Relaxed surfaces of ReB (P-6m2)

Miller indices refer to the conventional cell with roughly a = 2.9 Å, c = 2.9 Å. A slab's termination, or an adsorbate's site, needn't be the most stable one. Unless it was free, the lattice is the bulk crystal's, which may come from another functional.

A (10-10) slab (6 B and 6 Re atoms), relaxed in PBEsol with the first 4 atoms held:
12
Lattice="2.874 0 0 0 2.9252 0 0 0 27.7944" pbc="T T F"
Re 0 0 12.238
B 1.437 1.463 13.068
Re 1.437 0 14.727
B 0 1.463 15.556
Re 0 0 7.352
B 1.437 1.463 8.079
Re 1.437 0 9.742
B 0 1.463 10.585
Re 0 0 17.215
B 1.437 1.463 18.031
Re 1.437 0 19.702
B 0 1.463 20.312

A (11-20) slab (22 B and 22 Re atoms), relaxed in PBEsol with the first 24 atoms held:
44
Lattice="2.9252 0 0 0 9.9558 0 0 0 30.3269" pbc="T T F"
B 1.463 0.83 11.571
Re 0 2.489 11.571
B 1.463 5.808 11.571
Re 0 7.467 11.571
Re 0 0 13.008
B 1.463 3.319 13.008
Re 0 4.978 13.008
B 1.463 8.296 13.008
B 1.463 0.83 14.445
Re 0 2.489 14.445
B 1.463 5.808 14.445
Re 0 7.467 14.445
Re 0 0 15.882
B 1.463 3.319 15.882
Re 0 4.978 15.882
B 1.463 8.296 15.882
B 1.463 0.83 17.319
Re 0 2.489 17.319
B 1.463 5.808 17.319
Re 0 7.467 17.319
Re 0 0 18.756
B 1.463 3.319 18.756
Re 0 4.978 18.756
B 1.463 8.296 18.756
Re 0 0.048 7.315
B 1.463 8.542 7.485
B 1.463 0.837 8.726
Re 0 7.508 8.706
Re 0 2.422 8.788
B 1.463 5.953 8.923
Re 0 0.01 10.136
B 1.463 3.313 10.12
Re 0 4.977 10.124
B 1.463 8.307 10.156
B 1.463 0.839 20.171
Re 0 2.501 20.19
B 1.463 5.803 20.206
Re 0 7.466 20.204
B 1.463 8.439 21.408
Re 0 4.911 21.538
Re 0 0.039 21.622
B 1.463 3.325 21.601
B 1.463 1.077 22.837
Re 0 2.538 23.013

A (11-21) slab (24 B and 24 Re atoms), relaxed in PBEsol:
48
Lattice="4.9779 0 0 0 6.5182 0 0 0 29.9973" pbc="T T F"
Re 2.44 0.678 8.033
Re 4.968 3.796 8.047
B 4.071 5.797 8.281
B 0.817 5.83 8.414
B 3.276 2.599 8.52
Re 4.948 1.231 9.194
Re 2.461 4.513 9.174
B 0.813 3.205 9.849
B 3.266 6.483 9.859
Re 2.471 1.901 10.486
Re 4.969 5.144 10.486
B 0.789 0.584 11.128
B 3.271 3.851 11.122
Re 4.942 2.527 11.77
Re 2.452 5.788 11.772
B 3.278 1.22 12.421
B 0.788 4.478 12.419
Re 2.451 3.169 13.064
Re 4.941 6.426 13.064
B 0.794 1.854 13.709
B 3.282 5.115 13.71
Re 2.451 0.541 14.355
Re 4.94 3.802 14.354
B 3.28 2.489 14.998
B 0.791 5.747 14.999
Re 4.94 1.178 15.643
Re 2.451 4.435 15.643
B 0.794 3.122 16.287
B 3.282 6.382 16.289
Re 2.452 1.811 16.933
Re 4.94 5.068 16.933
B 0.789 0.498 17.576
B 3.277 3.759 17.578
Re 4.941 2.449 18.225
Re 2.453 5.71 18.227
B 3.278 1.134 18.869
B 0.782 4.385 18.875
Re 2.48 3.092 19.511
Re 4.96 6.335 19.511
B 0.777 1.753 20.139
B 3.302 5.032 20.149
Re 2.459 0.488 20.803
Re 4.95 3.724 20.823
B 0.787 5.638 21.477
B 3.306 2.407 21.583
B 1.582 2.44 21.717
Re 4.929 1.04 21.965
Re 2.479 4.441 21.951

A (21-30) slab (30 B and 30 Re atoms), relaxed in PBEsol with the first 24 atoms held:
60
Lattice="5.8504 0 0 0 7.6039 0 0 0 28.631" pbc="T T F"
Re 0 5.974 11.65
Re 2.925 5.974 11.65
B 1.463 4.345 11.964
B 4.388 4.345 11.964
Re 0 1.086 12.591
Re 2.925 1.086 12.591
B 1.463 7.061 12.904
B 4.388 7.061 12.904
Re 0 3.802 13.532
Re 2.925 3.802 13.532
B 1.463 2.173 13.845
B 4.388 2.173 13.845
Re 0 6.518 14.472
Re 2.925 6.518 14.472
B 1.463 4.888 14.786
B 4.388 4.888 14.786
Re 0 1.629 15.413
Re 2.925 1.629 15.413
B 1.463 0 15.727
B 4.388 0 15.727
Re 0 4.345 16.354
Re 2.925 4.345 16.354
B 1.463 2.716 16.667
B 4.388 2.716 16.667
B 1.463 4.349 7.592
Re 2.933 2.718 7.977
Re 5.843 2.718 7.977
B 4.388 1.205 8.303
B 1.463 1.256 8.309
Re 0.014 5.393 8.899
Re 2.912 5.393 8.899
B 4.388 3.838 9.141
B 1.463 3.793 9.262
Re 0.003 0.553 9.745
Re 2.922 0.553 9.745
B 1.463 6.518 10.061
B 4.388 6.542 10.053
Re 2.942 3.272 10.714
Re 5.834 3.272 10.714
B 1.463 1.628 11.025
B 4.388 1.609 11.02
Re 0.004 7.056 17.272
Re 2.921 7.056 17.272
B 1.463 5.426 17.615
B 4.388 5.421 17.616
Re 0.001 2.175 18.238
Re 2.924 2.175 18.238
B 4.388 0.539 18.49
B 1.463 0.551 18.529
Re 0.002 4.882 19.187
Re 2.923 4.882 19.187
B 1.463 3.23 19.526
B 4.388 3.256 19.594
Re 2.974 0.073 20.078
Re 5.801 0.073 20.078
B 1.463 6.177 20.084
B 4.388 6.075 20.164
Re 0.01 2.508 20.961
Re 2.915 2.508 20.961
B 4.388 1.057 21.353
